Relaxed point defects in Zn3InGaO6 (R3m)

Each is one defect in a periodic cell, named by the atoms that it adds and removes. Nearby atoms may have rearranged, and its site needn't be the most stable one. Unless it was free, the lattice is the bulk crystal's, which may come from another functional.

Ga in place of one O atom (Ga10In9O53Zn27, charge +1), loosely relaxed in r2SCAN:
99
Lattice="-4.932 -8.5425 0 4.932 -8.5425 0 1.644 -4.7458 13.7976" pbc="T T T"
Zn -0.021 -11.387 0.014
Zn 3.292 -11.383 0.036
Zn 1.641 -8.545 0.007
Zn 0.012 -5.682 0.048
Zn 3.259 -5.661 0.042
Zn 1.638 -14.228 0.127
Zn -1.632 -8.583 0.124
Zn 4.92 -8.57 0.095
O -0.043 -15.182 0.619
O 1.622 -12.304 0.627
O 3.26 -9.493 0.635
O -1.631 -6.652 0.612
O 1.652 -6.65 0.629
O 0.024 -3.776 0.62
O -1.659 -12.314 0.663
O -3.299 -9.528 0.662
O 0.038 -9.521 0.667
O 1.64 -14.239 2.533
O -0.016 -17.077 2.582
Ga -0.005 -15.181 2.581
O -1.651 -14.218 2.645
Ga -1.651 -12.326 2.617
Ga 1.651 -12.335 2.576
O 3.286 -11.384 2.557
Ga -3.295 -9.479 2.599
Ga 0.01 -9.476 2.603
Ga 3.278 -9.495 2.591
O -1.643 -8.536 2.571
O 1.653 -8.529 2.633
Ga -1.643 -6.638 2.589
Ga 1.632 -6.638 2.583
O -0.005 -5.696 2.554
Ga -0.014 -3.8 2.57
O -3.292 -11.39 2.697
O -0.01 -11.389 2.682
O 0.035 -15.182 4.545
O 1.696 -12.371 4.529
O -1.651 -6.629 4.547
O -0.067 -3.835 4.526
O 3.298 -9.511 4.568
O -3.289 -9.426 4.553
O 0.006 -9.432 4.565
O 1.614 -6.626 4.555
O -1.642 -12.327 4.668
Zn -3.392 -11.35 5.001
Zn 0.092 -11.347 5.02
Zn -0.016 -17.069 5.144
Zn -1.639 -14.3 5.068
Zn -1.641 -8.512 5.148
Zn 1.674 -8.517 5.128
Zn 1.659 -14.23 5.187
Zn 3.288 -11.4 5.199
Zn -0.017 -5.693 5.184
Zn -1.663 -12.303 7.044
O -3.447 -11.354 6.962
O 0.136 -11.347 6.992
O -0.028 -17.037 7.121
O -1.638 -14.226 7.071
O -1.641 -8.514 7.125
O 1.694 -8.486 7.111
O 1.656 -14.226 7.152
O 3.284 -11.385 7.167
O -0.006 -5.685 7.155
Zn 1.58 -17.992 7.597
Zn 0.078 -9.42 7.581
Zn -0.001 -15.144 7.727
Zn 3.294 -9.489 7.718
Zn 1.654 -6.597 7.73
Zn 3.289 -15.174 7.762
Zn 1.655 -12.336 7.771
Zn 4.918 -12.336 7.767
Ga -1.618 -10.871 8.952
O 1.752 -18.125 9.668
O 0.013 -15.202 9.68
O 3.295 -15.215 9.724
O 1.612 -12.344 9.738
O 4.984 -12.327 9.739
O -0.11 -9.576 9.659
O 3.278 -9.511 9.684
O 1.644 -6.656 9.689
In -0.009 -17.089 10.74
In 1.654 -14.262 10.772
In 4.938 -14.254 10.774
In -1.624 -14.204 10.792
In 3.283 -11.406 10.76
In 1.65 -8.556 10.76
In 3.292 -17.051 10.891
In 1.6 -19.991 11.046
In 0.015 -11.506 11.044
O 3.292 -7.594 11.824
O 1.617 -16.172 11.86
O 3.3 -13.296 11.854
O 1.649 -10.431 11.875
O 4.898 -10.408 11.88
O 0.033 -7.623 11.866
O 1.609 -4.825 11.943
O 0.08 -13.417 11.984
O -1.66 -10.396 11.966
Zn -1.64 -16.131 13.762

Ga in place of one O atom (Ga10In9O53Zn27, charge +3), loosely relaxed in r2SCAN:
99
Lattice="-4.932 -8.5425 0 4.932 -8.5425 0 1.644 -4.7458 13.7976" pbc="T T T"
Zn 3.285 -11.365 0.011
Zn 1.663 -8.556 0.013
Zn 4.914 -8.552 0.018
Zn -1.652 -8.514 0.007
Zn -3.27 -5.716 0.008
Zn -0.022 -5.707 0.017
Zn 0.21 -11.27 0.134
Zn 3.294 -5.933 0.127
Zn 1.433 -2.717 0.124
O 0.037 -15.216 0.645
O 1.692 -12.363 0.635
O -3.293 -9.442 0.645
O 0.003 -9.439 0.633
O 1.615 -6.675 0.628
O -1.65 -6.646 0.632
O -0.043 -3.807 0.628
O 3.285 -9.492 0.655
O -1.644 -14.138 2.441
O -3.2 -11.438 2.438
O -0.098 -11.444 2.41
O -0.002 -17.085 2.62
Ga 0.002 -15.186 2.623
O 1.634 -14.243 2.617
Ga 1.634 -12.351 2.6
O 3.285 -11.393 2.629
Ga -3.286 -9.487 2.623
Ga -0.018 -9.489 2.6
Ga 3.287 -9.491 2.629
O -1.654 -8.542 2.618
O 1.638 -8.54 2.631
Ga -1.647 -6.641 2.592
Ga 1.628 -6.633 2.603
O -0.004 -5.695 2.564
Ga 0.001 -3.812 2.601
Ga -1.644 -12.34 2.916
O 1.594 -12.316 4.532
O -0.002 -9.551 4.531
O 1.668 -6.604 4.538
O 0.049 -3.795 4.535
O -0.031 -15.176 4.577
O -3.292 -9.525 4.576
O 3.3 -9.487 4.601
O -1.62 -6.63 4.555
O -1.636 -12.336 4.748
Zn 1.667 -14.224 5.133
Zn 3.294 -11.419 5.108
Zn -1.615 -8.532 5.129
Zn 1.626 -8.528 5.11
Zn 0.004 -17.085 5.196
Zn 0.008 -5.689 5.198
Zn -1.657 -14.283 5.265
Zn -3.332 -11.378 5.265
Zn 0.052 -11.364 5.289
O 1.684 -14.216 7.096
O 3.289 -11.433 7.077
O -1.605 -8.518 7.093
O 1.607 -8.516 7.079
O 0.008 -17.082 7.241
O -1.673 -14.232 7.193
O -3.297 -11.419 7.192
O 0.012 -11.384 7.214
O 0.004 -5.687 7.164
Zn 1.744 -18.06 7.613
Zn 0.027 -15.089 7.614
Zn 3.199 -9.542 7.558
Zn 3.294 -15.184 7.743
Zn -1.636 -12.336 7.768
Zn 1.662 -12.342 7.758
Zn 4.907 -12.341 7.766
Zn 0.004 -9.473 7.757
Zn 1.623 -6.656 7.764
O 1.745 -18.088 9.601
O 0.005 -15.078 9.604
O 3.171 -9.559 9.568
O 3.255 -15.208 9.726
O -1.644 -12.34 9.721
O 1.644 -12.346 9.711
O 4.923 -12.305 9.74
O -0.006 -9.491 9.709
O 1.67 -6.671 9.739
In -0.016 -17.1 9.955
In 1.657 -19.937 10.777
In 3.296 -17.097 10.784
In -1.64 -14.225 10.776
In 1.643 -14.228 10.784
In 4.931 -14.24 10.779
In 0.001 -11.392 10.771
In 3.268 -11.395 10.781
In 1.631 -8.561 10.778
O 4.931 -10.263 11.832
O 3.441 -7.685 11.836
O 1.504 -16.219 11.852
O 0.002 -13.313 11.862
O 3.293 -13.295 11.872
O -1.661 -10.434 11.862
O 1.664 -10.432 11.864
O 0 -7.592 11.87
O 1.644 -4.749 11.872
Ga 0.002 -17.083 12.74

Ga in place of one O atom (Ga10In9O53Zn27, charge +5), loosely relaxed in r2SCAN:
99
Lattice="-4.932 -8.5425 0 4.932 -8.5425 0 1.644 -4.7458 13.7976" pbc="T T T"
Zn 3.297 -11.366 0.047
Zn 1.67 -8.55 0.04
Zn -1.643 -8.495 0.017
Zn 4.924 -8.547 0.049
Zn -3.247 -5.715 0.019
Zn -0.04 -5.72 0.033
Zn 0.378 -11.169 0.174
Zn 3.304 -6.114 0.171
Zn 1.292 -2.623 0.179
O 0.083 -15.221 0.681
O 1.721 -12.388 0.667
O 3.295 -9.486 0.679
O -3.277 -9.398 0.682
O -0.005 -9.397 0.666
O 1.584 -6.676 0.652
O -1.653 -6.648 0.652
O -0.056 -3.835 0.653
O -1.64 -14.116 2.405
O -0.109 -11.452 2.372
O -3.184 -11.443 2.405
Ga 1.637 -12.355 2.63
Ga -0.017 -9.487 2.627
Ga -1.643 -6.641 2.617
Ga 1.624 -6.626 2.623
O -0.007 -5.699 2.582
Ga 0.003 -3.824 2.625
O 0 -17.082 2.681
Ga 0.01 -15.176 2.66
O 1.641 -14.243 2.66
O 3.291 -11.391 2.654
Ga -3.276 -9.484 2.661
Ga 3.287 -9.491 2.665
O -1.651 -8.539 2.664
O 1.644 -8.537 2.656
Ga -1.637 -12.333 2.961
O 0.003 -9.565 4.55
O 1.67 -6.592 4.55
O -0.043 -15.153 4.615
O 1.587 -12.307 4.553
O -3.283 -9.546 4.616
O -1.608 -6.625 4.585
O 0.058 -3.806 4.551
O 3.289 -9.494 4.652
O -1.63 -12.331 4.783
Zn 0.007 -17.078 5.145
Zn 1.683 -14.219 5.126
Zn 3.302 -11.438 5.102
Zn -1.603 -8.525 5.119
Zn 1.61 -8.51 5.097
Zn 0.014 -5.694 5.229
Zn -1.679 -14.274 5.282
Zn -3.339 -11.404 5.281
Zn 0.06 -11.36 5.326
O 1.712 -14.207 7.108
O 3.302 -11.471 7.088
O -1.58 -8.501 7.101
O 1.577 -8.49 7.085
O 0.012 -17.082 7.215
O -1.705 -14.23 7.22
O -3.309 -11.452 7.22
O 0.007 -11.389 7.25
O 0.008 -5.69 7.209
Zn 3.054 -9.624 7.451
Zn 0.026 -14.938 7.558
Zn -3.048 -9.601 7.555
Zn 3.303 -15.182 7.766
Zn 4.903 -12.362 7.817
Zn -1.638 -12.339 7.795
Zn 1.663 -12.342 7.771
Zn 0.007 -9.478 7.771
Zn 1.609 -6.657 7.817
In -0.04 -17.121 9.309
O 1.727 -18.086 9.645
O 3.144 -9.574 9.6
O -0.003 -15.105 9.65
O -1.649 -12.347 9.74
O 1.635 -12.35 9.722
O -0.01 -9.497 9.721
O 3.229 -15.224 9.768
O 4.919 -12.277 9.799
O 1.69 -6.69 9.799
In 1.67 -19.95 10.802
In 3.311 -17.105 10.796
In -1.646 -14.213 10.803
In 1.641 -14.214 10.794
In 4.927 -14.244 10.828
In -0.006 -11.397 10.776
In 3.246 -11.413 10.804
In 1.605 -8.572 10.807
O 0.002 -13.331 11.869
O 3.285 -13.301 11.896
O -1.675 -10.426 11.871
O 1.665 -10.433 11.873
O -0.011 -7.596 11.901
O 1.641 -4.75 11.904
Ga 0.01 -17.078 12.08
O 1.568 -16.185 12.071
O 4.932 -10.334 12.057
O 3.378 -7.65 12.065

Ga in place of one O atom (Ga10In9O53Zn27, charge -1), loosely relaxed in r2SCAN:
99
Lattice="-4.932 -8.5425 0 4.932 -8.5425 0 1.644 -4.7458 13.7976" pbc="T T T"
Zn -0.017 -11.378 0.018
Zn 3.292 -11.378 0.027
Zn 1.639 -8.543 0.004
Zn 0.016 -5.675 0.047
Zn 3.262 -5.66 0.045
Zn 1.655 -14.216 0.146
Zn -1.631 -8.58 0.126
Zn 4.921 -8.574 0.086
O -0.032 -15.187 0.619
O 1.63 -12.289 0.642
O 3.26 -9.49 0.64
O -1.618 -6.652 0.633
O 1.649 -6.649 0.633
O 0.024 -3.77 0.619
O -1.661 -12.31 0.659
O -3.298 -9.523 0.666
O 0.037 -9.51 0.679
O 1.643 -14.24 2.523
O -0.018 -17.083 2.582
Ga -0.005 -15.185 2.572
O -1.652 -14.225 2.617
Ga -1.652 -12.326 2.605
Ga 1.656 -12.331 2.576
O 3.294 -11.38 2.557
Ga -3.297 -9.481 2.6
Ga 0.012 -9.475 2.605
Ga 3.277 -9.495 2.593
O -1.646 -8.538 2.575
O 1.655 -8.528 2.622
Ga -1.639 -6.638 2.596
Ga 1.633 -6.64 2.581
O -0.002 -5.69 2.555
Ga -0.014 -3.797 2.568
O -3.298 -11.388 2.673
O -0.007 -11.387 2.661
O 0.033 -15.185 4.524
O 1.699 -12.377 4.509
O -3.291 -9.443 4.544
O 0.003 -9.444 4.548
O -1.648 -6.633 4.54
O 1.615 -6.637 4.544
O -0.061 -3.834 4.519
O -1.642 -12.341 4.605
O 3.288 -9.515 4.561
Zn -3.365 -11.375 5.019
Zn 0.075 -11.371 5.02
Zn -0.02 -17.075 5.143
Zn -1.639 -14.29 5.074
Zn 1.655 -14.235 5.189
Zn 3.285 -11.407 5.208
Zn -1.64 -8.522 5.152
Zn 1.664 -8.529 5.152
Zn -0.014 -5.694 5.186
O -3.443 -11.362 6.948
O -1.645 -14.254 7.048
O 0.173 -11.355 6.95
O -0.036 -17.046 7.102
O 1.668 -14.231 7.141
O -1.635 -8.513 7.106
O 1.664 -8.513 7.12
O -0.003 -5.689 7.143
Zn -1.622 -12.329 7.193
O 3.293 -11.391 7.163
Zn 1.583 -17.992 7.607
Zn 0.044 -9.475 7.619
Zn 0.004 -15.151 7.721
Zn 3.288 -9.492 7.723
Zn 1.652 -6.618 7.72
Zn 3.294 -15.185 7.763
Zn 1.652 -12.339 7.773
Zn 4.93 -12.335 7.768
Ga -1.714 -10.937 9.063
O 1.732 -18.036 9.646
O 0.038 -15.2 9.667
O 3.309 -15.202 9.718
O 1.606 -12.332 9.737
O 4.962 -12.333 9.732
O -0.126 -9.596 9.669
O 3.257 -9.509 9.684
O 1.62 -6.668 9.675
In -0.003 -17.078 10.719
In -1.613 -14.158 10.706
In 1.662 -14.251 10.764
In 4.937 -14.242 10.766
In 3.28 -11.407 10.751
In 1.635 -8.551 10.751
In 3.284 -17.048 10.882
In 1.604 -19.971 11.073
In 0.017 -11.49 11.065
O 3.286 -7.566 11.812
O 1.623 -16.144 11.883
O 3.302 -13.288 11.867
O 1.656 -10.416 11.891
O 4.881 -10.401 11.895
O 0.032 -7.61 11.871
O 0.102 -13.398 12.006
O -1.615 -10.351 12.021
O 1.598 -4.837 11.953
Zn -1.636 -16.124 13.743

Ga in place of one O atom (Ga10In9O53Zn27, charge -3), loosely relaxed in r2SCAN:
99
Lattice="-4.932 -8.5425 0 4.932 -8.5425 0 1.644 -4.7458 13.7976" pbc="T T T"
Zn 1.569 -14.197 0.012
Zn -1.649 -8.59 0.01
Ga -1.639 -12.346 0.382
O -0.001 -15.26 0.634
O 3.293 -9.493 0.623
O -3.349 -9.433 0.63
O -1.671 -6.641 0.58
O -0.141 -3.808 0.644
O 1.745 -12.313 0.658
O 0.066 -9.361 0.668
O 1.53 -6.785 0.653
Ga -1.663 -6.639 2.534
Ga -0.009 -15.202 2.586
O 1.627 -14.224 2.586
Ga 1.685 -12.322 2.608
Ga -3.301 -9.486 2.582
Ga 3.296 -9.488 2.613
Ga 0.023 -9.447 2.614
O -1.648 -8.538 2.589
Ga 1.631 -6.659 2.594
O -0.011 -5.695 2.617
Ga -0.003 -3.789 2.592
O -0.014 -17.094 2.673
Ga -1.585 -12.325 2.693
O 3.308 -11.361 2.696
O 1.678 -8.547 2.703
O -1.658 -14.39 2.816
O -3.393 -11.327 2.79
O 0.186 -11.269 2.869
O -1.666 -6.643 4.536
O 0.056 -15.198 4.611
O 1.709 -12.385 4.634
O -1.617 -12.333 4.628
O 3.295 -9.488 4.626
O -3.269 -9.445 4.606
O -0.026 -9.4 4.639
O 1.594 -6.654 4.627
O -0.012 -3.83 4.621
Zn -1.639 -14.278 5.097
Zn -3.299 -11.366 5.105
Zn 0.065 -11.342 5.092
Zn -0.035 -5.715 5.126
Zn 0.012 -17.08 5.152
Zn 1.655 -14.251 5.177
Zn 3.315 -11.383 5.161
Zn -1.666 -8.502 5.178
Zn 1.657 -8.537 5.162
O 0.009 -17.089 7.121
O -1.626 -14.247 7.09
O -3.27 -11.375 7.095
O 0.014 -11.381 7.082
O 3.294 -11.376 7.141
O 1.656 -8.554 7.142
O -0.008 -5.698 7.089
O 1.639 -14.24 7.152
O -1.651 -8.534 7.152
Zn -1.627 -12.343 7.639
Zn 4.953 -12.345 7.646
Zn 1.642 -6.632 7.643
Zn 1.638 -18.028 7.726
Zn -0.002 -15.209 7.719
Zn 3.299 -15.169 7.697
Zn 1.643 -12.329 7.675
Zn -0.002 -9.492 7.677
Zn 3.308 -9.477 7.719
O 3.316 -15.177 9.621
O 4.933 -12.387 9.583
O -1.617 -12.335 9.614
O 1.611 -12.335 9.637
O -0.007 -9.536 9.637
O 1.613 -6.635 9.578
O 1.609 -18.027 9.673
O -0.001 -15.234 9.666
O 3.321 -9.482 9.664
In 1.634 -8.555 10.65
In 1.655 -19.954 10.663
In 3.294 -17.1 10.689
In -1.648 -14.235 10.657
In 1.639 -14.24 10.684
In 4.942 -14.245 10.698
In 3.281 -11.406 10.651
In -0.009 -11.403 10.808
In 0.004 -17.095 10.949
O 1.777 -16.068 11.746
O 4.931 -10.609 11.719
O 3.155 -7.528 11.712
O -0.004 -13.311 11.825
O 3.293 -13.293 11.785
O -1.659 -10.447 11.828
O 1.654 -10.445 11.811
O 0.012 -7.601 11.788
O 1.649 -4.757 11.786
Zn 4.919 -16.107 13.738
Zn 1.871 -15.953 13.738
Zn 3.32 -13.323 13.734
Zn 4.829 -10.73 13.687
Zn 3.009 -7.493 13.666
Zn 1.633 -4.742 13.744
Zn 1.658 -10.427 13.785

Ga in place of one O atom (Ga10In9O53Zn27, charge +2, atomic moments summing to 0.7 μB), loosely relaxed in r2SCAN:
99
Lattice="-4.932 -8.5425 0 4.932 -8.5425 0 1.644 -4.7458 13.7976" pbc="T T T"
Zn -3.28 -11.4 0.001
Zn -0.024 -11.391 0.015
Zn 3.293 -11.387 0.035
Zn 1.636 -8.546 0.013
Zn 1.64 -14.225 0.119
Zn -1.644 -8.574 0.096
Zn 4.924 -8.572 0.088
Zn 0.025 -5.665 0.079
Zn 3.259 -5.661 0.061
O -0.035 -15.186 0.606
O 1.622 -12.305 0.617
O -3.294 -9.526 0.646
O 0.015 -9.515 0.639
O 3.265 -9.494 0.616
O 1.654 -6.652 0.632
O -1.628 -6.649 0.592
O 0.018 -3.765 0.638
O -1.651 -12.32 0.671
O 1.641 -14.233 2.526
O -0.013 -17.084 2.573
Ga 0.001 -15.187 2.573
Ga -1.647 -12.33 2.628
Ga 1.645 -12.332 2.579
O 3.28 -11.385 2.569
Ga -3.292 -9.481 2.596
Ga 0.001 -9.477 2.59
Ga 3.278 -9.496 2.581
O -1.646 -8.532 2.568
O 1.646 -8.539 2.614
Ga -1.645 -6.634 2.582
Ga 1.63 -6.643 2.583
O -0.007 -5.689 2.557
Ga -0.015 -3.793 2.591
O -1.648 -14.223 2.651
O -3.285 -11.391 2.7
O -0.013 -11.386 2.68
O 0.045 -15.189 4.538
O 1.678 -12.358 4.546
O -1.652 -6.622 4.546
O 1.608 -6.634 4.549
O 3.298 -9.507 4.562
O -3.286 -9.432 4.561
O 0.003 -9.436 4.567
O -0.05 -3.82 4.554
O -1.639 -12.337 4.697
Zn -3.379 -11.342 5.028
Zn 0.084 -11.336 5.047
Zn -0.016 -17.072 5.137
Zn -1.637 -14.33 5.051
Zn -1.64 -8.503 5.137
Zn 1.674 -8.522 5.119
Zn 1.658 -14.227 5.18
Zn 3.284 -11.395 5.19
Zn -0.016 -5.693 5.177
Zn -1.663 -12.373 7.004
O -3.368 -11.347 7.034
O -0.028 -17.045 7.121
O -1.638 -14.275 7.065
O 0.054 -11.337 7.064
O -1.639 -8.515 7.128
O 1.699 -8.493 7.108
O 1.646 -14.213 7.154
O 3.282 -11.392 7.168
O -0.002 -5.677 7.155
Zn 1.588 -17.96 7.599
Zn 0.078 -9.385 7.583
Zn 0.005 -15.156 7.722
Zn 3.286 -15.16 7.748
Zn 3.296 -9.495 7.712
Zn 1.646 -6.608 7.721
Zn 1.64 -12.327 7.77
Zn 4.928 -12.331 7.764
Ga -1.609 -10.926 8.979
O -0.13 -9.601 9.648
O 1.782 -18.147 9.651
O -0.006 -15.195 9.687
O 3.291 -15.209 9.713
O 1.595 -12.325 9.746
O 4.984 -12.321 9.742
O 3.283 -9.505 9.681
O 1.651 -6.652 9.689
In -0.007 -17.098 10.745
In -1.639 -14.283 10.825
In 1.652 -14.254 10.76
In 4.932 -14.248 10.768
In 3.288 -11.401 10.764
In 1.655 -8.554 10.762
In 3.291 -17.041 10.881
In 1.571 -19.965 11.047
In 0.065 -11.442 11.065
O 1.61 -16.165 11.847
O 3.291 -13.294 11.85
O 0.008 -13.374 11.918
O -1.651 -10.425 11.935
O 1.679 -10.405 11.896
O 4.894 -10.398 11.89
O 0.036 -7.62 11.852
O 3.296 -7.623 11.851
O 1.658 -4.804 11.905

Ga in place of one O atom (Ga10In9O53Zn27, charge +4, atomic moments summing to 0.7 μB), loosely relaxed in r2SCAN:
99
Lattice="-4.932 -8.5425 0 4.932 -8.5425 0 1.644 -4.7458 13.7976" pbc="T T T"
Zn 3.29 -11.363 0.031
Zn 1.67 -8.554 0.029
Zn 4.919 -8.552 0.035
Zn -1.646 -8.502 0.019
Zn -3.257 -5.714 0.02
Zn -0.029 -5.713 0.034
Zn 0.284 -11.222 0.149
Zn 3.303 -6.022 0.126
Zn 1.366 -2.671 0.137
O 1.606 -6.675 0.646
O -0.048 -3.816 0.649
O 0.059 -15.219 0.665
O 1.707 -12.373 0.66
O 3.291 -9.49 0.675
O -3.284 -9.422 0.668
O 0.002 -9.414 0.659
O -1.651 -6.646 0.652
O -1.639 -14.127 2.431
O -3.191 -11.439 2.433
O -0.106 -11.449 2.388
Ga 0.002 -15.184 2.645
Ga 1.633 -12.354 2.62
Ga -3.283 -9.488 2.645
Ga -0.017 -9.49 2.618
Ga -1.645 -6.641 2.612
Ga 1.63 -6.629 2.616
O -0.004 -5.698 2.576
Ga 0.005 -3.818 2.619
O -0.001 -17.085 2.654
O 1.634 -14.245 2.65
O 3.289 -11.392 2.658
Ga 3.29 -9.492 2.655
O -1.655 -8.542 2.653
O 1.645 -8.54 2.659
Ga -1.64 -12.336 2.947
O 1.587 -12.31 4.548
O 0.001 -9.562 4.544
O 1.67 -6.596 4.548
O 0.056 -3.803 4.549
O -0.038 -15.174 4.611
O -3.294 -9.532 4.61
O 3.303 -9.488 4.644
O -1.613 -6.626 4.575
O -1.629 -12.331 4.775
Zn 1.674 -14.221 5.131
Zn 3.299 -11.431 5.107
Zn -1.606 -8.528 5.123
Zn 1.618 -8.519 5.103
Zn 0.008 -17.082 5.198
Zn 0.014 -5.692 5.219
Zn -1.669 -14.276 5.278
Zn -3.333 -11.393 5.277
Zn 0.059 -11.359 5.323
O 1.699 -14.209 7.103
O 3.294 -11.453 7.084
O -1.589 -8.506 7.095
O 1.583 -8.498 7.081
O -1.695 -14.228 7.21
O -3.303 -11.437 7.209
O 0.008 -11.387 7.246
O 0.004 -5.686 7.193
O 0.006 -17.08 7.316
Zn 3.106 -9.586 7.508
Zn 0.025 -14.99 7.597
Zn -3.103 -9.562 7.58
Zn 3.299 -15.181 7.761
Zn -1.641 -12.338 7.793
Zn 1.663 -12.342 7.774
Zn 4.905 -12.35 7.798
Zn 0.003 -9.475 7.774
Zn 1.613 -6.654 7.798
In -0.028 -17.116 9.545
O 1.757 -18.099 9.617
O 0.001 -15.076 9.629
O 3.141 -9.577 9.578
O 1.64 -12.354 9.725
O -1.647 -12.349 9.739
O -0.008 -9.495 9.724
O 3.239 -15.221 9.751
O 4.921 -12.293 9.773
O 1.681 -6.685 9.773
In 1.664 -19.947 10.797
In 3.302 -17.103 10.803
In -1.644 -14.225 10.802
In 1.642 -14.227 10.804
In 4.929 -14.247 10.806
In -0.003 -11.397 10.78
In 3.258 -11.404 10.8
In 1.621 -8.568 10.804
O 0.001 -13.323 11.874
O 3.292 -13.299 11.888
O -1.667 -10.434 11.874
O 1.664 -10.437 11.877
O 4.931 -10.325 11.939
O -0.004 -7.596 11.89
O 1.639 -4.753 11.892
O 1.56 -16.191 11.972
O 3.384 -7.656 11.953
Ga 0.004 -17.083 12.488

Ga in place of one O atom (Ga10In9O53Zn27, charge -2, atomic moments summing to 0.7 μB), loosely relaxed in r2SCAN:
99
Lattice="-4.932 -8.5425 0 4.932 -8.5425 0 1.644 -4.7458 13.7976" pbc="T T T"
Zn 1.6 -14.213 0.006
Zn -1.657 -8.569 0.004
Ga -1.577 -12.332 0.396
O 1.758 -12.319 0.638
O 3.288 -9.49 0.616
O 0.055 -9.407 0.63
O 1.609 -6.704 0.629
O -1.648 -6.637 0.585
O -0.056 -3.793 0.638
O 0.043 -15.283 0.652
O -3.338 -9.414 0.653
Ga -1.656 -6.644 2.547
Ga -0.001 -15.207 2.605
O 1.637 -14.229 2.58
Ga 1.674 -12.331 2.602
Ga -3.3 -9.485 2.607
Ga 0.01 -9.471 2.604
Ga 3.287 -9.489 2.606
O -1.641 -8.542 2.581
O 1.655 -8.549 2.647
Ga 1.631 -6.664 2.605
O -0.005 -5.697 2.595
Ga -0.008 -3.789 2.603
O -0.019 -17.101 2.678
Ga -1.628 -12.348 2.719
O 3.299 -11.369 2.657
O -1.66 -14.384 2.795
O -3.389 -11.336 2.794
O 0.139 -11.305 2.796
O -1.661 -6.648 4.538
O 0.05 -15.196 4.61
O 1.692 -12.38 4.61
O -1.632 -12.347 4.645
O 3.277 -9.489 4.606
O -3.267 -9.448 4.612
O -0.022 -9.43 4.614
O 1.591 -6.661 4.615
O -0.03 -3.828 4.612
Zn -1.642 -14.288 5.123
Zn -3.312 -11.373 5.121
Zn 0.049 -11.365 5.097
Zn -0.032 -5.71 5.139
Zn 0.001 -17.088 5.152
Zn 1.659 -14.248 5.178
Zn 3.294 -11.382 5.16
Zn -1.649 -8.512 5.183
Zn 1.641 -8.545 5.166
O 0.002 -17.089 7.122
O -1.634 -14.25 7.108
O 1.637 -14.239 7.15
O -3.287 -11.375 7.107
O 0.005 -11.387 7.083
O 3.281 -11.374 7.135
O 1.646 -8.554 7.139
O -0.012 -5.696 7.099
O -1.649 -8.534 7.154
Zn -1.639 -12.34 7.645
Zn 1.635 -18.027 7.722
Zn -0.004 -15.207 7.719
Zn 3.294 -15.171 7.7
Zn 1.636 -12.329 7.679
Zn 4.933 -12.34 7.657
Zn -0.004 -9.503 7.682
Zn 3.299 -9.477 7.719
Zn 1.635 -6.639 7.656
O 3.3 -15.175 9.632
O 4.917 -12.377 9.599
O -1.626 -12.328 9.619
O 1.603 -12.331 9.638
O -0.014 -9.53 9.642
O 1.604 -6.634 9.595
O 1.606 -18.021 9.679
O -0.008 -15.222 9.673
O 3.303 -9.483 9.668
In 1.647 -19.958 10.668
In 3.298 -17.095 10.687
In -1.663 -14.221 10.664
In 1.633 -14.221 10.682
In 4.93 -14.241 10.708
In 3.261 -11.407 10.666
In 1.617 -8.551 10.666
In -0.013 -11.398 10.797
In -0.019 -17.09 10.908
O 1.75 -16.071 11.74
O 4.918 -10.591 11.726
O 3.152 -7.525 11.724
O -0.012 -13.307 11.827
O 3.283 -13.292 11.802
O -1.666 -10.441 11.826
O 1.646 -10.439 11.819
O -0.003 -7.594 11.805
O 1.633 -4.753 11.799
Zn 1.98 -15.945 13.667
Zn 4.953 -10.754 13.676
Zn 3.077 -7.444 13.685
Zn 1.641 -4.76 13.748
Zn 3.32 -13.281 13.75
Zn 1.656 -10.425 13.783
Zn 0.041 -7.574 13.753
